Relaxed structures from a DFT study of Si substituting for Mo at the coincidence interface of tetragonal MoSi2(110) with N-terminated TiN(111)

They can include metastable forms and reference structures, such as a clean host or a free molecule. Learned potentials proposed many of the starting structures, and made any amorphous part.

A periodic cell (Mo25N36Si53Ti27), relaxed in r2SCAN with the first 30 atoms held:
141
Lattice="9.0347 0 0 4.4959 7.8367 0 1.022 0.5919 23.6454" pbc="T T T"
Ti 1.481 0.875 19.153
Ti 4.508 0.895 19.246
Ti 7.517 0.874 19.198
Ti 2.994 3.488 19.2
Ti 5.972 3.499 19.177
Ti 9.009 3.476 19.153
Ti 4.486 6.066 19.177
Ti 10.533 6.091 19.246
Ti 7.482 6.087 19.255
N 4.514 2.606 20.216
N 9.011 5.101 20.225
N 6.029 5.245 20.211
N 12.02 5.245 20.216
N 7.388 7.903 20.225
N 10.524 2.616 20.314
N 10.594 7.89 20.313
N 7.52 2.629 20.369
N 13.536 7.84 20.369
Mo 9.047 1.76 21.849
Si 6.799 3.035 22.034
Si 11.227 3.023 22.005
Si 9.047 4.551 21.963
Si 13.53 7.013 22.034
Si 6.929 8.209 21.963
Si 11.17 8.223 22.036
Mo 4.515 1.828 22.251
Mo 6.718 5.645 22.257
Mo 11.346 5.633 22.251
Si 4.536 4.381 22.397
Si 8.975 6.952 22.472
Si 6.918 0.518 0.709
Si 9.106 1.785 0.655
Mo 6.884 3.099 0.741
Mo 4.601 7.041 0.742
Si 2.362 0.53 0.767
Si 4.625 1.797 0.768
Mo 2.345 3.103 0.815
Si 4.64 4.431 0.819
Si 9.156 4.398 0.765
Si 11.382 5.731 0.769
Mo 9.15 7.044 0.812
Si 6.845 5.708 0.859
Mo 3.505 1.143 3.036
Mo 8.021 1.149 3.015
Si 5.78 2.459 3.009
Si 10.277 2.455 3.028
Si 3.47 3.746 3.027
Si 8.001 3.742 3.017
Mo 5.748 5.065 3.04
Mo 10.265 5.071 3.036
Si 8.029 6.386 3.044
Si 12.539 6.39 3.011
Si 5.722 7.677 3.018
Si 10.26 7.679 3.043
Si 2.39 0.493 5.289
Si 6.92 0.502 5.287
Si 4.624 1.788 5.288
Si 9.133 1.783 5.29
Mo 2.371 3.099 5.277
Mo 6.894 3.095 5.29
Si 4.637 4.413 5.291
Si 9.156 4.415 5.282
Si 6.871 5.709 5.289
Si 11.393 5.71 5.287
Mo 4.618 7.028 5.292
Mo 9.143 7.024 5.286
Mo 3.503 1.132 7.534
Si 10.305 2.453 7.514
Si 3.496 3.74 7.543
Mo 5.755 5.057 7.526
Mo 10.277 5.052 7.515
Si 8.018 6.36 7.535
Si 10.274 7.67 7.549
Mo 8.035 1.142 7.612
Si 5.768 2.446 7.561
Si 8.016 3.759 7.558
Si 12.538 6.365 7.571
Si 5.75 7.66 7.591
Si 9.279 1.895 9.742
Mo 2.421 3.123 9.748
Si 4.618 4.418 9.734
Mo 9.151 6.992 9.702
Si 4.616 1.74 9.782
Mo 6.835 3.121 9.781
Si 9.196 4.453 9.827
Si 6.915 5.69 9.787
Si 11.36 5.691 9.801
Mo 4.631 6.949 9.809
Si 2.479 0.403 9.866
Si 6.874 0.427 9.919
Si 7.928 1.896 11.634
Mo 1.235 1.038 11.95
Si 2.963 3.523 12.125
Si 5.992 3.561 12.134
Si 4.501 6.137 12.143
Si 9.059 6.975 12.162
N 4.499 2.833 12.944
N 5.859 5.164 12.989
N 12.182 5.166 12.957
N 7.303 2.691 13.098
N 10.682 2.766 13.109
N 7.596 7.799 13.112
N 9.002 5.423 13.203
N 13.522 7.614 13.17
N 10.368 7.781 13.206
Ti 3.03 1.692 14.246
Ti 9.094 1.732 14.207
Ti 10.444 4.428 14.24
Ti 5.938 1.638 14.297
Ti 7.605 4.471 14.272
Ti 6.096 6.995 14.251
Ti 11.914 7.02 14.264
Ti 4.49 4.369 14.466
Ti 8.98 6.994 14.584
N 9.017 3.503 15.448
N 1.493 0.887 15.46
N 7.508 0.882 15.451
N 2.991 3.499 15.516
N 6.001 3.495 15.506
N 4.492 6.1 15.528
N 4.497 0.924 15.581
N 7.465 6.087 15.567
N 10.537 6.096 15.56
Ti 4.492 2.614 16.743
Ti 7.491 2.618 16.666
Ti 10.53 2.655 16.663
Ti 6.02 5.245 16.738
Ti 12.008 5.242 16.747
Ti 13.496 7.828 16.678
Ti 7.489 7.856 16.74
Ti 9.009 5.245 16.756
Ti 10.506 7.852 16.773
N 9.009 1.744 17.923
N 2.976 1.762 17.939
N 7.511 4.34 17.933
N 10.516 4.346 17.943
N 5.978 6.983 17.938
N 6.029 1.756 17.952
N 4.489 4.361 17.967
N 9.004 6.979 18.004
N 12.025 6.991 17.956

A periodic cell (Mo25N36Si53Ti27), relaxed in r2SCAN with the first 30 atoms held:
141
Lattice="9.0347 0 0 4.4959 7.8367 0 1.022 0.5919 23.6454" pbc="T T T"
Ti 1.481 0.875 19.153
Ti 4.508 0.895 19.246
Ti 7.517 0.874 19.198
Ti 2.994 3.488 19.2
Ti 5.972 3.499 19.177
Ti 9.009 3.476 19.153
Ti 4.486 6.066 19.177
Ti 10.533 6.091 19.246
Ti 7.482 6.087 19.255
N 4.514 2.606 20.216
N 9.011 5.101 20.225
N 6.029 5.245 20.211
N 12.02 5.245 20.216
N 7.388 7.903 20.225
N 10.524 2.616 20.314
N 10.594 7.89 20.313
N 7.52 2.629 20.369
N 13.536 7.84 20.369
Mo 9.047 1.76 21.849
Si 6.799 3.035 22.034
Si 11.227 3.023 22.005
Si 9.047 4.551 21.963
Si 13.53 7.013 22.034
Si 6.929 8.209 21.963
Si 11.17 8.223 22.036
Mo 4.515 1.828 22.251
Mo 6.718 5.645 22.257
Mo 11.346 5.633 22.251
Si 4.536 4.381 22.397
Si 8.975 6.952 22.472
Si 6.888 0.524 0.727
Si 9.078 1.792 0.664
Si 2.336 0.535 0.771
Si 4.597 1.804 0.779
Mo 2.318 3.109 0.821
Mo 6.857 3.105 0.753
Si 4.614 4.44 0.828
Si 9.13 4.405 0.773
Si 11.354 5.736 0.779
Mo 4.572 7.049 0.751
Mo 9.122 7.05 0.827
Si 6.818 5.717 0.867
Mo 7.965 1.159 3.033
Si 5.728 2.471 3.021
Si 10.225 2.469 3.038
Si 3.416 3.758 3.048
Si 7.95 3.756 3.035
Si 12.485 6.402 3.02
Si 5.67 7.689 3.033
Mo 3.45 1.159 3.055
Mo 5.698 5.079 3.053
Mo 10.215 5.079 3.056
Si 7.98 6.4 3.066
Si 10.205 7.689 3.07
Si 2.318 0.513 5.303
Si 6.828 0.513 5.336
Si 4.552 1.804 5.301
Si 9.06 1.806 5.302
Mo 2.292 3.119 5.324
Mo 6.817 3.116 5.298
Si 4.558 4.429 5.303
Si 9.083 4.438 5.313
Si 6.804 5.731 5.322
Si 11.309 5.732 5.306
Mo 4.537 7.041 5.297
Mo 9.063 7.04 5.321
Si 7.907 3.781 7.544
Mo 5.655 5.075 7.529
Si 5.639 7.669 7.524
Mo 3.411 1.161 7.577
Mo 7.944 1.172 7.58
Si 5.664 2.458 7.571
Si 10.172 2.466 7.614
Si 3.384 3.768 7.582
Mo 10.173 5.092 7.599
Si 7.955 6.411 7.64
Si 12.419 6.39 7.581
Si 10.137 7.678 7.715
Si 2.267 0.433 9.691
Si 4.499 4.42 9.728
Si 8.995 4.479 9.742
Si 6.728 5.699 9.734
Si 6.829 0.54 9.797
Mo 2.287 3.139 9.814
Mo 6.733 3.175 9.778
Mo 4.543 6.97 9.779
Si 4.525 1.805 9.906
Si 8.944 1.765 9.924
Si 11.262 5.745 9.987
Si 8.315 7.972 11.458
Mo 1.332 1.003 11.894
Mo 9.042 3.336 11.912
Si 9.974 6.439 11.914
Si 3.046 3.505 12.135
Si 6.065 3.5 12.149
Si 4.551 6.148 12.137
N 4.55 2.821 12.974
N 5.908 5.17 12.973
N 12.247 5.15 12.974
N 9.193 5.276 13.049
N 7.38 2.721 13.106
N 10.748 2.742 13.113
N 10.538 7.677 13.122
N 13.566 7.662 13.118
N 7.562 7.96 13.083
Ti 9.037 1.759 14.141
Ti 6.057 1.606 14.207
Ti 7.629 4.443 14.262
Ti 6.122 7.012 14.286
Ti 12.043 7 14.307
Ti 3.069 1.747 14.376
Ti 10.554 4.384 14.367
Ti 9.012 6.959 14.38
Ti 4.55 4.365 14.456
N 7.552 0.877 15.445
N 1.516 0.893 15.461
N 4.558 0.886 15.502
N 3.038 3.501 15.541
N 6.051 3.491 15.502
N 9.048 3.487 15.462
N 4.546 6.107 15.521
N 7.53 6.103 15.527
N 10.562 6.1 15.528
Ti 4.532 2.625 16.744
Ti 7.528 2.607 16.662
Ti 10.558 2.627 16.681
Ti 6.061 5.26 16.717
Ti 9.03 5.264 16.727
Ti 7.556 7.83 16.718
Ti 10.51 7.837 16.729
Ti 13.535 7.847 16.682
Ti 12.059 5.219 16.755
N 3.008 1.749 17.935
N 6.049 1.742 17.942
N 9.022 1.743 17.933
N 7.534 4.345 17.922
N 10.529 4.354 17.938
N 6.009 6.987 17.927
N 12.04 6.994 17.944
N 4.517 4.361 17.966
N 9.025 6.975 17.988

A periodic cell (Mo25N36Si53Ti27), relaxed in r2SCAN with the first 30 atoms held:
141
Lattice="9.0347 0 0 4.4959 7.8367 0 1.022 0.5919 23.6454" pbc="T T T"
Ti 1.481 0.875 19.153
Ti 4.508 0.895 19.246
Ti 7.517 0.874 19.198
Ti 2.994 3.488 19.2
Ti 5.972 3.499 19.177
Ti 9.009 3.476 19.153
Ti 4.486 6.066 19.177
Ti 10.533 6.091 19.246
Ti 7.482 6.087 19.255
N 4.514 2.606 20.216
N 9.011 5.101 20.225
N 6.029 5.245 20.211
N 12.02 5.245 20.216
N 7.388 7.903 20.225
N 10.524 2.616 20.314
N 10.594 7.89 20.313
N 7.52 2.629 20.369
N 13.536 7.84 20.369
Mo 9.047 1.76 21.849
Si 6.799 3.035 22.034
Si 11.227 3.023 22.005
Si 9.047 4.551 21.963
Si 13.53 7.013 22.034
Si 6.929 8.209 21.963
Si 11.17 8.223 22.036
Mo 4.515 1.828 22.251
Mo 6.718 5.645 22.257
Mo 11.346 5.633 22.251
Si 4.536 4.381 22.397
Si 8.975 6.952 22.472
Si 6.905 0.526 0.72
Si 9.094 1.793 0.659
Si 2.352 0.537 0.771
Si 4.612 1.804 0.775
Mo 2.335 3.111 0.825
Mo 6.872 3.107 0.756
Si 4.628 4.44 0.825
Si 9.146 4.408 0.772
Si 11.369 5.737 0.776
Mo 4.587 7.049 0.756
Mo 9.136 7.051 0.824
Si 6.831 5.716 0.867
Mo 8 1.164 3.037
Si 5.759 2.475 3.021
Si 10.258 2.473 3.041
Si 3.445 3.76 3.04
Si 7.98 3.759 3.026
Si 12.516 6.404 3.022
Si 5.698 7.691 3.027
Mo 3.483 1.155 3.056
Mo 5.724 5.079 3.061
Mo 10.24 5.089 3.058
Si 8.005 6.4 3.058
Si 10.236 7.692 3.056
Si 2.35 0.519 5.293
Si 6.895 0.525 5.296
Si 4.587 1.817 5.293
Si 9.113 1.815 5.315
Mo 2.336 3.124 5.308
Mo 6.863 3.122 5.305
Si 4.591 4.43 5.329
Si 9.126 4.433 5.305
Si 6.825 5.72 5.317
Si 11.359 5.724 5.306
Mo 4.584 7.044 5.309
Mo 9.108 7.041 5.331
Si 5.743 2.485 7.528
Mo 3.463 1.161 7.567
Mo 8.037 1.2 7.605
Si 10.291 2.503 7.578
Si 7.993 3.779 7.596
Mo 5.675 5.061 7.581
Mo 10.235 5.092 7.6
Si 7.959 6.387 7.551
Si 12.494 6.377 7.585
Si 5.694 7.692 7.576
Si 10.248 7.708 7.558
Si 3.402 3.748 7.651
Si 4.607 1.898 9.696
Mo 9.091 7.097 9.738
Si 2.337 0.425 9.779
Si 6.795 0.523 9.803
Mo 6.814 3.165 9.777
Si 9.014 4.545 9.829
Si 6.829 5.748 9.77
Mo 4.575 6.985 9.796
Si 11.296 5.814 9.896
Si 8.828 1.659 10.035
Si 4.653 4.431 10.037
Si 2.835 4.244 11.626
Si 3.851 1.054 11.754
Mo 1.274 1.126 11.928
Mo 8.975 3.248 11.966
Si 9.717 6.575 11.985
Si 6.012 3.416 12.131
Si 4.639 6.189 12.164
N 11.015 3.066 12.614
N 4.658 2.418 12.867
N 5.881 5.08 12.982
N 9.107 5.305 13.044
N 12.284 5.308 12.997
N 7.37 2.706 13.142
N 10.486 7.654 13.149
N 7.561 7.985 13.11
N 13.613 7.698 13.156
Ti 6.045 1.626 14.242
Ti 8.952 1.706 14.308
Ti 2.969 1.855 14.26
Ti 10.518 4.316 14.264
Ti 7.596 4.429 14.271
Ti 12.015 7.002 14.279
Ti 6.153 7.069 14.311
Ti 4.517 4.378 14.44
Ti 9.008 6.978 14.464
N 7.511 0.845 15.499
N 1.508 0.891 15.485
N 4.514 0.907 15.506
N 3.004 3.515 15.499
N 6.021 3.487 15.498
N 9.018 3.493 15.481
N 4.535 6.087 15.507
N 7.507 6.094 15.528
N 10.55 6.082 15.518
Ti 4.497 2.602 16.72
Ti 7.505 2.605 16.671
Ti 10.555 2.629 16.656
Ti 6.06 5.248 16.719
Ti 9.009 5.243 16.722
Ti 12.01 5.21 16.732
Ti 7.519 7.835 16.719
Ti 13.51 7.821 16.693
Ti 10.538 7.845 16.769
N 6.028 1.743 17.946
N 9.015 1.737 17.933
N 2.991 1.759 17.936
N 7.519 4.347 17.934
N 10.524 4.343 17.937
N 6 6.975 17.936
N 4.501 4.354 17.956
N 9.02 6.974 17.979
N 12.029 6.98 17.951

A slab (Mo25N36Si53Ti27), relaxed in r2SCAN with the first 30 atoms held:
141
Lattice="9.0347 0 0 4.4959 7.8367 0 0 0 35.65" pbc="T T F"
Ti 1.481 0.875 12.351
Ti 4.508 0.895 12.445
Ti 7.517 0.874 12.396
Ti 2.994 3.488 12.399
Ti 5.972 3.499 12.375
Ti 9.009 3.476 12.351
Ti 4.486 6.066 12.375
Ti 10.533 6.091 12.445
Ti 7.482 6.087 12.453
N 2.892 0.066 13.424
N 4.514 2.606 13.414
N 9.011 5.101 13.424
N 6.029 5.245 13.409
N 12.02 5.245 13.414
N 6.098 0.053 13.511
N 10.524 2.616 13.512
N 0.005 0.003 13.567
N 7.52 2.629 13.567
Mo 9.047 1.76 15.047
Si 2.433 0.372 15.161
Si 6.674 0.386 15.235
Si 2.192 3.023 15.203
Si 6.799 3.035 15.232
Si 9.047 4.551 15.161
Si 4.495 7.013 15.232
Mo 4.515 1.828 15.449
Mo 11.346 5.633 15.449
Mo 6.718 5.645 15.455
Si 4.536 4.381 15.595
Si 8.975 6.952 15.67
N 2.998 0.001 6.501
N 6.01 0.002 6.505
N 9.02 0.001 6.502
N 4.497 2.613 6.504
N 7.507 2.613 6.502
N 10.519 2.613 6.5
N 5.995 5.226 6.502
N 9.007 5.226 6.501
N 12.018 5.227 6.504
Ti 2.991 1.741 7.241
Ti 6 1.741 7.247
Ti 9.014 1.741 7.234
Ti 4.49 4.354 7.247
Ti 7.501 4.354 7.242
Ti 10.512 4.355 7.241
Ti 5.989 6.966 7.242
Ti 9 6.966 7.247
Ti 12.01 6.965 7.247
N 1.497 0.873 8.787
N 4.506 0.868 8.789
N 7.514 0.873 8.792
N 2.989 3.485 8.782
N 6.004 3.486 8.78
N 9.016 3.49 8.787
N 4.491 6.099 8.78
N 7.51 6.104 8.783
N 10.509 6.103 8.788
Ti 3.012 0.008 9.9
Ti 6.017 0.006 9.92
Ti 9.022 0 9.893
Ti 4.508 2.617 9.909
Ti 7.507 2.615 9.893
Ti 10.534 2.622 9.878
Ti 6.01 5.234 9.899
Ti 9.019 5.235 9.899
Ti 12.027 5.234 9.909
N 2.994 1.747 11.124
N 6.013 1.745 11.138
N 9.014 1.741 11.128
N 7.511 4.358 11.121
N 10.519 4.354 11.124
N 5.997 6.973 11.121
N 12.019 6.974 11.138
N 4.494 4.357 11.151
N 9.01 6.972 11.154
Si 10.124 2.385 17.499
Si 3.378 1.129 17.615
Si 7.934 1.116 17.558
Si 5.642 2.396 17.616
Mo 7.9 3.698 17.591
Si 10.174 4.995 17.614
Si 12.399 6.328 17.617
Mo 5.617 7.638 17.592
Mo 3.365 3.702 17.667
Si 5.655 5.028 17.668
Si 7.862 6.307 17.709
Mo 10.165 7.642 17.66
Si 2.239 0.444 19.87
Si 6.777 0.445 19.894
Mo 4.517 1.746 19.893
Mo 9.034 1.753 19.871
Si 2.255 3.06 19.879
Si 6.791 3.063 19.858
Si 9.015 4.349 19.869
Si 4.483 4.351 19.885
Mo 6.761 5.668 19.894
Mo 11.276 5.676 19.89
Si 4.516 6.991 19.86
Si 9.038 6.988 19.894
Si 3.394 1.102 22.139
Si 7.924 1.108 22.134
Si 5.634 2.404 22.137
Si 10.146 2.397 22.14
Mo 3.374 3.718 22.144
Mo 7.897 3.712 22.144
Si 10.16 5.025 22.146
Si 7.879 6.316 22.15
Si 12.401 6.318 22.138
Mo 5.628 7.627 22.147
Mo 10.15 7.625 22.148
Si 5.644 5.023 22.164
Si 2.258 0.437 24.422
Si 6.777 0.45 24.379
Mo 9.037 1.746 24.411
Mo 4.508 1.765 24.372
Si 2.259 3.06 24.398
Si 6.781 3.053 24.42
Si 8.993 4.342 24.422
Si 4.495 4.368 24.415
Mo 6.763 5.662 24.422
Mo 11.286 5.66 24.428
Si 4.52 6.974 24.433
Si 9.014 6.984 24.409
Mo 10.127 7.681 26.548
Si 5.588 2.383 26.642
Mo 3.376 3.685 26.619
Si 10.078 5.105 26.557
Mo 5.609 7.636 26.622
Si 3.432 1.126 26.659
Si 7.845 1.131 26.666
Si 10.297 2.322 26.65
Mo 7.926 3.705 26.658
Si 5.666 4.874 26.651
Si 12.382 6.448 26.701
Si 7.848 6.439 26.791
Si 9.191 1.55 28.604
Mo 10.169 3.854 28.63
Si 10.133 6.362 28.645
Si 3.41 5.084 28.701
Si 5.703 6.135 28.688
Si 7.93 5.115 28.82

A slab (Mo26N36Si52Ti27, net moment 0.9 μB), relaxed in r2SCAN with the first 30 atoms held:
141
Lattice="9.0347 0 0 4.4959 7.8367 0 0 0 35.65" pbc="T T F"
Ti 1.481 0.875 12.351
Ti 4.508 0.895 12.445
Ti 7.517 0.874 12.396
Ti 2.994 3.488 12.399
Ti 5.972 3.499 12.375
Ti 9.009 3.476 12.351
Ti 4.486 6.066 12.375
Ti 10.533 6.091 12.445
Ti 7.482 6.087 12.453
N 2.892 0.066 13.424
N 4.514 2.606 13.414
N 9.011 5.101 13.424
N 6.029 5.245 13.409
N 12.02 5.245 13.414
N 6.098 0.053 13.511
N 10.524 2.616 13.512
N 0.005 0.003 13.567
N 7.52 2.629 13.567
Mo 9.047 1.76 15.047
Si 2.433 0.372 15.161
Si 6.674 0.386 15.235
Si 2.192 3.023 15.203
Si 6.799 3.035 15.232
Si 9.047 4.551 15.161
Si 4.495 7.013 15.232
Mo 4.515 1.828 15.449
Mo 11.346 5.633 15.449
Mo 6.718 5.645 15.455
Si 4.536 4.381 15.595
Si 8.975 6.952 15.67
N 2.998 0.001 6.501
N 6.01 0.002 6.505
N 9.02 0.001 6.502
N 4.497 2.613 6.504
N 7.507 2.613 6.502
N 10.519 2.613 6.5
N 5.995 5.226 6.502
N 9.007 5.226 6.501
N 12.018 5.227 6.504
Ti 2.992 1.741 7.241
Ti 6 1.741 7.247
Ti 9.014 1.741 7.234
Ti 4.49 4.354 7.247
Ti 7.501 4.354 7.242
Ti 10.512 4.355 7.241
Ti 5.989 6.966 7.242
Ti 9 6.966 7.247
Ti 12.01 6.965 7.247
N 1.497 0.873 8.787
N 4.506 0.868 8.789
N 7.514 0.873 8.792
N 2.989 3.485 8.782
N 6.004 3.486 8.78
N 9.016 3.49 8.787
N 4.491 6.099 8.78
N 7.51 6.103 8.783
N 10.509 6.103 8.788
Ti 3.012 0.008 9.9
Ti 6.017 0.006 9.92
Ti 9.022 0 9.893
Ti 4.508 2.617 9.909
Ti 7.507 2.615 9.893
Ti 10.534 2.622 9.878
Ti 6.01 5.234 9.899
Ti 9.019 5.235 9.899
Ti 12.027 5.234 9.91
N 2.994 1.747 11.124
N 6.013 1.745 11.138
N 9.014 1.741 11.128
N 7.511 4.358 11.121
N 10.519 4.354 11.124
N 5.997 6.973 11.121
N 12.019 6.974 11.138
N 4.494 4.357 11.151
N 9.01 6.972 11.154
Si 10.124 2.385 17.498
Si 3.378 1.129 17.615
Si 7.934 1.116 17.558
Si 5.642 2.396 17.615
Mo 7.901 3.697 17.591
Si 10.174 4.995 17.614
Si 12.399 6.328 17.616
Mo 5.617 7.639 17.593
Mo 3.366 3.702 17.668
Si 5.655 5.029 17.668
Si 7.861 6.306 17.709
Mo 10.165 7.641 17.661
Si 2.239 0.444 19.867
Si 6.775 0.445 19.893
Mo 4.517 1.747 19.894
Mo 9.033 1.754 19.873
Si 2.256 3.061 19.881
Si 6.791 3.064 19.858
Si 9.014 4.348 19.869
Si 4.484 4.351 19.885
Mo 6.761 5.668 19.896
Mo 11.276 5.674 19.891
Si 4.516 6.991 19.856
Si 9.037 6.987 19.896
Si 3.398 1.103 22.131
Si 7.921 1.107 22.13
Si 5.636 2.405 22.139
Si 10.144 2.396 22.141
Mo 3.376 3.718 22.149
Si 10.16 5.024 22.142
Si 12.4 6.316 22.131
Mo 5.628 7.625 22.144
Mo 7.894 3.715 22.152
Si 5.643 5.023 22.167
Si 7.876 6.315 22.16
Mo 10.15 7.623 22.151
Si 2.264 0.44 24.391
Si 6.78 0.45 24.391
Mo 9.04 1.736 24.405
Mo 4.52 1.762 24.372
Si 2.269 3.053 24.39
Si 6.783 3.062 24.429
Si 8.995 4.338 24.417
Si 4.509 4.367 24.442
Mo 6.76 5.668 24.444
Mo 11.284 5.658 24.424
Si 4.508 6.976 24.404
Si 9.017 6.98 24.414
Si 10.104 5.071 26.543
Si 3.44 1.134 26.639
Si 10.252 2.331 26.621
Si 5.589 2.406 26.64
Mo 3.369 3.679 26.622
Mo 5.625 7.66 26.635
Mo 10.132 7.666 26.558
Si 7.794 1.159 26.73
Mo 7.928 3.7 26.68
Si 12.375 6.429 26.675
Si 5.667 4.951 26.816
Si 7.862 6.448 26.793
Mo 9.342 1.074 28.598
Mo 10.111 3.735 28.592
Si 10.012 6.3 28.647
Si 3.39 5.087 28.687
Si 7.761 5.115 28.784
Si 5.593 6.373 28.95

A slab (Mo25N36Si53Ti27), relaxed in r2SCAN with the first 30 atoms held:
141
Lattice="9.0347 0 0 4.4959 7.8367 0 0 0 35.65" pbc="T T F"
Ti 1.481 0.875 12.351
Ti 4.508 0.895 12.445
Ti 7.517 0.874 12.396
Ti 2.994 3.488 12.399
Ti 5.972 3.499 12.375
Ti 9.009 3.476 12.351
Ti 4.486 6.066 12.375
Ti 10.533 6.091 12.445
Ti 7.482 6.087 12.453
N 2.892 0.066 13.424
N 4.514 2.606 13.414
N 9.011 5.101 13.424
N 6.029 5.245 13.409
N 12.02 5.245 13.414
N 6.098 0.053 13.511
N 10.524 2.616 13.512
N 0.005 0.003 13.567
N 7.52 2.629 13.567
Mo 9.047 1.76 15.047
Si 2.433 0.372 15.161
Si 6.674 0.386 15.235
Si 2.192 3.023 15.203
Si 6.799 3.035 15.232
Si 9.047 4.551 15.161
Si 4.495 7.013 15.232
Mo 4.515 1.828 15.449
Mo 11.346 5.633 15.449
Mo 6.718 5.645 15.455
Si 4.536 4.381 15.595
Si 8.975 6.952 15.67
N 2.998 0.001 6.501
N 6.01 0.002 6.505
N 9.02 0.001 6.502
N 4.497 2.613 6.504
N 7.507 2.613 6.502
N 10.519 2.613 6.5
N 5.995 5.226 6.502
N 9.007 5.226 6.501
N 12.018 5.227 6.504
Ti 2.991 1.741 7.241
Ti 6 1.741 7.247
Ti 9.014 1.741 7.234
Ti 4.49 4.354 7.247
Ti 7.501 4.354 7.242
Ti 10.512 4.355 7.241
Ti 5.989 6.966 7.242
Ti 9 6.966 7.247
Ti 12.01 6.965 7.247
N 1.497 0.873 8.787
N 4.506 0.868 8.789
N 7.514 0.873 8.792
N 2.989 3.485 8.782
N 6.004 3.486 8.78
N 9.016 3.49 8.787
N 4.491 6.099 8.78
N 7.51 6.103 8.783
N 10.509 6.103 8.789
Ti 3.012 0.008 9.9
Ti 6.017 0.006 9.921
Ti 9.022 0 9.893
Ti 4.508 2.617 9.909
Ti 7.507 2.615 9.893
Ti 10.533 2.622 9.878
Ti 6.01 5.234 9.899
Ti 9.019 5.235 9.9
Ti 12.027 5.234 9.909
N 2.994 1.748 11.124
N 6.013 1.745 11.138
N 9.014 1.741 11.128
N 7.511 4.358 11.121
N 10.519 4.354 11.124
N 5.997 6.973 11.121
N 12.019 6.974 11.138
N 4.494 4.357 11.151
N 9.01 6.972 11.154
Si 10.125 2.384 17.5
Si 3.377 1.128 17.614
Si 7.934 1.116 17.56
Si 5.642 2.396 17.616
Mo 7.901 3.697 17.588
Si 10.174 4.994 17.614
Si 12.4 6.328 17.616
Mo 5.617 7.638 17.589
Mo 3.365 3.702 17.666
Si 5.654 5.028 17.668
Si 7.862 6.307 17.709
Mo 10.165 7.641 17.66
Si 2.239 0.443 19.872
Si 6.777 0.445 19.892
Mo 4.516 1.746 19.893
Mo 9.034 1.752 19.868
Si 2.255 3.059 19.878
Si 6.791 3.063 19.857
Si 4.483 4.35 19.887
Si 9.015 4.348 19.87
Mo 6.76 5.668 19.891
Mo 11.277 5.674 19.89
Si 4.516 6.991 19.861
Si 9.038 6.987 19.896
Si 3.394 1.103 22.143
Si 7.922 1.107 22.131
Si 5.632 2.401 22.139
Si 10.151 2.397 22.141
Mo 3.376 3.714 22.144
Mo 7.894 3.717 22.137
Si 10.167 5.023 22.148
Si 7.877 6.317 22.149
Si 12.402 6.317 22.139
Mo 5.629 7.622 22.146
Mo 10.151 7.626 22.147
Si 5.639 5.021 22.161
Si 2.254 0.447 24.429
Si 6.793 0.449 24.39
Mo 4.511 1.757 24.384
Mo 9.038 1.754 24.379
Si 2.257 3.047 24.437
Si 6.777 3.055 24.408
Si 4.477 4.356 24.422
Si 9.003 4.352 24.395
Mo 6.758 5.666 24.432
Mo 11.29 5.66 24.423
Si 4.513 6.981 24.438
Si 9.028 6.984 24.397
Mo 10.169 7.656 26.546
Si 5.635 2.381 26.642
Mo 3.36 3.653 26.638
Mo 7.894 3.737 26.625
Si 5.617 4.897 26.648
Si 10.088 5.101 26.561
Mo 5.638 7.627 26.623
Si 3.499 1.06 26.707
Si 7.897 1.132 26.656
Si 10.063 2.361 26.683
Si 7.869 6.41 26.697
Si 12.418 6.435 26.785
Si 2.249 1.589 28.588
Si 10.39 6.356 28.634
Mo 10.204 3.885 28.654
Si 5.807 6.158 28.68
Si 3.481 5.032 28.767
Si 7.95 5.035 28.775
